Relaxed structures: Pmmn Cu3Al(021) on P-3m1 CaZn2As2(0001)

2 cells of Cu3Al(021) on 6 of CaZn2As2(0001), with [100] along [11-20]; the film is strained by +3.9% and −1.0% in the plane and −1.9% along its normal. The learned potential PET-MAD placed the film on the substrate, for up to three pairs of terminations. DFT then relaxed up to 6 Å on each side of the interface, with the rest of the substrate held and the rest of the film rigid, and the same atoms of each slab alone.

The interface (24 Al, 48 As, 24 Ca, 72 Cu and 48 Zn atoms), relaxed in r2SCAN+rVV10:
216
Lattice="4.1336 0 0 0 21.4787 0 0 0 53.76" pbc="T T F"
Zn 2.067 1.195 7.434
Zn 0 4.774 7.434
Zn 2.067 8.354 7.434
Zn 0 11.934 7.434
Zn 2.067 15.514 7.434
Zn 0 19.093 7.434
As 4.131 2.387 7.808
As 2.064 5.967 7.808
As 4.131 9.547 7.808
As 2.064 13.127 7.808
As 4.131 16.706 7.808
As 2.064 20.286 7.808
Ca 0.002 0.005 9.748
Ca 2.069 3.585 9.748
Ca 0.002 7.164 9.748
Ca 2.069 10.744 9.748
Ca 0.002 14.324 9.748
Ca 2.069 17.904 9.748
As 2.067 1.194 11.549
As 0 4.773 11.549
As 2.067 8.353 11.549
As 0 11.933 11.549
As 2.067 15.513 11.549
As 0 19.092 11.549
Zn 0 2.386 12.316
Zn 2.067 5.966 12.316
Zn 0 9.546 12.316
Zn 2.067 13.126 12.316
Zn 0 16.706 12.316
Zn 2.067 20.285 12.316
Zn 2.067 1.193 14.13
Zn 0 4.773 14.13
Zn 2.067 8.353 14.13
Zn 0 11.933 14.13
Zn 2.067 15.512 14.13
Zn 0 19.092 14.13
As 0 2.386 14.902
As 2.067 5.966 14.902
As 0 9.546 14.902
As 2.067 13.126 14.902
As 0 16.706 14.902
As 2.067 20.285 14.902
Ca 0 0 16.704
Ca 2.067 3.58 16.704
Ca 0 7.16 16.704
Ca 2.067 10.739 16.704
Ca 0 14.319 16.704
Ca 2.067 17.899 16.704
As 2.067 1.193 18.506
As 0 4.773 18.506
As 2.067 8.353 18.506
As 0 11.933 18.506
As 2.067 15.512 18.506
As 0 19.092 18.506
Zn 0 2.386 19.279
Zn 2.067 5.966 19.279
Zn 0 9.546 19.279
Zn 2.067 13.126 19.279
Zn 0 16.706 19.279
Zn 2.067 20.285 19.279
Zn 2.067 1.193 21.093
Zn 0 4.773 21.093
Zn 2.067 8.353 21.093
Zn 0 11.933 21.093
Zn 2.067 15.512 21.093
Zn 0 19.092 21.093
As 0 2.386 21.865
As 2.067 5.966 21.865
As 0 9.546 21.865
As 2.067 13.126 21.865
As 0 16.706 21.865
As 2.067 20.285 21.865
Ca 0 0 23.667
Ca 2.067 3.58 23.667
Ca 0 7.16 23.667
Ca 2.067 10.739 23.667
Ca 0 14.319 23.667
Ca 2.067 17.899 23.667
As 2.067 1.193 25.469
As 0 4.773 25.469
As 2.067 8.353 25.469
As 0 11.933 25.469
As 2.067 15.512 25.469
As 0 19.092 25.469
Zn 0 2.386 26.241
Zn 2.067 5.966 26.241
Zn 0 9.546 26.241
Zn 2.067 13.126 26.241
Zn 0 16.706 26.241
Zn 2.067 20.285 26.241
Zn 2.067 1.193 28.056
Zn 0 4.773 28.056
Zn 2.067 8.353 28.056
Zn 0 11.933 28.056
Zn 2.067 15.512 28.056
Zn 0 19.092 28.056
As 4.133 2.39 28.831
As 2.049 5.961 28.802
As 0.01 9.562 28.823
As 2.067 13.129 28.831
As 0.017 16.701 28.802
As 2.057 20.301 28.823
Ca 4.074 0.037 30.649
Ca 2.072 3.6 30.623
Ca 4.054 7.178 30.564
Ca 2.126 10.776 30.649
Ca 4.129 14.339 30.623
Ca 2.145 17.918 30.565
As 1.859 8.382 32.339
As 0.207 19.122 32.339
As 0.107 4.853 32.43
As 1.96 15.592 32.431
As 1.775 1.24 32.618
As 0.293 11.978 32.62
Zn 2.281 6.07 33.157
Zn 3.818 9.564 33.243
Zn 3.92 16.811 33.157
Zn 2.381 20.305 33.244
Zn 3.673 2.611 33.264
Zn 2.528 13.35 33.266
Cu 0.951 4.969 34.892
Al 1.053 7.731 34.908
Cu 1.114 15.709 34.892
Al 1.012 18.471 34.908
Cu 1.164 2.226 34.978
Cu 0.901 12.966 34.978
Cu 1.017 10.371 35.14
Cu 1.048 21.109 35.142
Al 3.168 0.944 35.631
Cu 3.133 3.62 35.591
Cu 3.06 6.34 35.589
Cu 3.131 9.041 35.639
Al 3.031 11.685 35.632
Cu 3.066 14.36 35.592
Cu 3.139 17.079 35.589
Cu 3.067 19.78 35.64
Al 1.053 3.647 37.076
Cu 1 6.307 37.096
Al 1.012 14.386 37.076
Cu 1.065 17.046 37.096
Cu 1.07 0.964 37.203
Cu 1.071 8.969 37.172
Cu 0.995 11.703 37.203
Cu 0.994 19.708 37.174
Cu 3.118 2.294 37.807
Cu 3.103 4.978 37.758
Al 3.106 7.643 37.8
Cu 3.106 10.356 37.82
Cu 3.08 13.033 37.807
Cu 3.096 15.717 37.758
Al 3.093 18.382 37.8
Cu 3.093 21.095 37.82
Cu 1.04 2.296 39.333
Cu 1.037 4.979 39.296
Cu 1.035 7.628 39.324
Al 1.033 10.332 39.346
Cu 1.025 13.035 39.334
Cu 1.028 15.718 39.296
Cu 1.03 18.367 39.325
Al 1.031 21.072 39.346
Cu 3.1 0.962 39.961
Al 3.099 3.623 39.963
Cu 3.1 6.316 39.978
Cu 3.098 9 39.966
Cu 3.1 11.701 39.961
Al 3.099 14.362 39.963
Cu 3.1 17.056 39.978
Cu 3.098 19.74 39.966
Cu 1.034 0.926 41.517
Cu 1.032 3.608 41.509
Al 1.032 6.303 41.522
Cu 1.032 8.967 41.522
Cu 1.034 11.666 41.517
Cu 1.032 14.347 41.509
Al 1.032 17.043 41.522
Cu 1.032 19.706 41.522
Cu 3.1 2.275 42.119
Cu 3.098 4.954 42.118
Cu 3.099 7.656 42.122
Al 3.099 10.319 42.109
Cu 3.1 13.015 42.119
Cu 3.098 15.693 42.118
Cu 3.099 18.395 42.122
Al 3.099 21.058 42.109
Al 1.032 2.287 43.678
Cu 1.031 4.947 43.665
Cu 1.033 7.68 43.684
Cu 1.031 10.319 43.674
Al 1.032 13.026 43.678
Cu 1.031 15.686 43.665
Cu 1.033 18.42 43.684
Cu 1.031 21.059 43.674
Cu 3.098 0.934 44.243
Cu 3.098 3.623 44.239
Cu 3.098 11.673 44.243
Cu 3.098 14.362 44.239
Al 3.098 6.302 44.267
Cu 3.099 8.992 44.254
Al 3.098 17.041 44.267
Cu 3.099 19.731 44.254
Cu 1.03 6.306 45.835
Cu 1.03 17.046 45.835
Cu 1.03 0.935 45.864
Cu 1.029 3.624 45.866
Cu 1.03 11.674 45.864
Cu 1.029 14.363 45.866
Al 1.029 9.008 45.95
Al 1.029 19.748 45.95
Cu 3.096 4.955 46.339
Cu 3.096 10.354 46.324
Cu 3.096 15.695 46.339
Cu 3.096 21.093 46.324
Al 3.095 2.276 46.399
Cu 3.096 7.634 46.354
Al 3.095 13.016 46.399
Cu 3.096 18.373 46.354

The strained slab of Pmmn Cu3Al(021) alone (24 Al and 72 Cu atoms), relaxed in r2SCAN+rVV10:
96
Lattice="4.1336 0 0 0 21.4787 0 0 0 25.6" pbc="T T F"
Cu 1.032 2.354 7.138
Al 1.032 7.69 7.105
Cu 1.031 13.094 7.137
Al 1.032 18.429 7.105
Cu 1.032 5.01 7.166
Cu 1.032 10.379 7.173
Cu 1.031 15.75 7.165
Cu 1.032 21.118 7.173
Al 3.098 0.976 7.541
Al 3.098 11.716 7.541
Cu 3.099 9.049 7.636
Cu 3.098 19.788 7.636
Cu 3.099 3.678 7.667
Cu 3.099 6.351 7.653
Cu 3.098 14.417 7.667
Cu 3.098 17.091 7.652
Cu 1.032 0.978 9.247
Al 1.032 3.676 9.231
Cu 1.033 9.045 9.25
Cu 1.032 11.717 9.247
Al 1.032 14.415 9.231
Cu 1.033 6.359 9.277
Cu 1.032 17.098 9.276
Cu 1.032 19.785 9.25
Cu 3.099 2.294 9.834
Al 3.1 7.704 9.834
Cu 3.099 10.404 9.829
Cu 3.099 13.034 9.834
Al 3.099 18.443 9.833
Cu 3.099 21.143 9.829
Cu 3.099 5.033 9.855
Cu 3.099 15.772 9.855
Cu 1.033 2.327 11.402
Cu 1.033 5.018 11.4
Cu 1.033 7.698 11.403
Al 1.033 10.396 11.404
Cu 1.033 13.067 11.402
Cu 1.033 15.757 11.4
Cu 1.033 18.437 11.403
Al 1.033 21.135 11.404
Cu 3.1 1.013 12.017
Al 3.099 3.674 12.019
Cu 3.101 6.367 12.034
Cu 3.098 9.052 12.023
Cu 3.1 11.752 12.017
Al 3.099 14.413 12.019
Cu 3.101 17.107 12.034
Cu 3.098 19.791 12.023
Cu 1.034 0.978 13.573
Cu 1.033 3.659 13.565
Al 1.033 6.355 13.578
Cu 1.032 9.018 13.578
Cu 1.034 11.717 13.573
Cu 1.033 14.398 13.565
Al 1.033 17.094 13.578
Cu 1.032 19.757 13.578
Cu 3.101 2.327 14.175
Cu 3.098 5.005 14.175
Cu 3.1 7.707 14.178
Al 3.099 10.37 14.165
Cu 3.101 13.066 14.175
Cu 3.098 15.745 14.175
Cu 3.1 18.447 14.178
Al 3.099 21.109 14.165
Al 1.032 2.338 15.734
Cu 1.032 4.998 15.722
Cu 1.033 7.732 15.74
Cu 1.032 10.371 15.73
Al 1.032 13.078 15.734
Cu 1.032 15.737 15.722
Cu 1.033 18.471 15.74
Cu 1.032 21.11 15.73
Cu 3.098 0.985 16.299
Cu 3.099 3.674 16.295
Al 3.099 6.353 16.324
Cu 3.099 9.043 16.31
Cu 3.098 11.724 16.299
Cu 3.099 14.414 16.295
Al 3.099 17.093 16.324
Cu 3.099 19.782 16.31
Cu 1.031 0.986 17.921
Cu 1.03 3.675 17.922
Cu 1.031 6.357 17.891
Cu 1.031 11.725 17.921
Cu 1.03 14.415 17.922
Cu 1.031 17.097 17.891
Al 1.03 9.059 18.006
Al 1.03 19.799 18.006
Cu 3.096 5.007 18.395
Cu 3.096 7.685 18.41
Cu 3.097 10.405 18.38
Cu 3.096 15.746 18.395
Cu 3.096 18.425 18.41
Cu 3.097 21.144 18.38
Al 3.095 2.328 18.455
Al 3.095 13.067 18.455
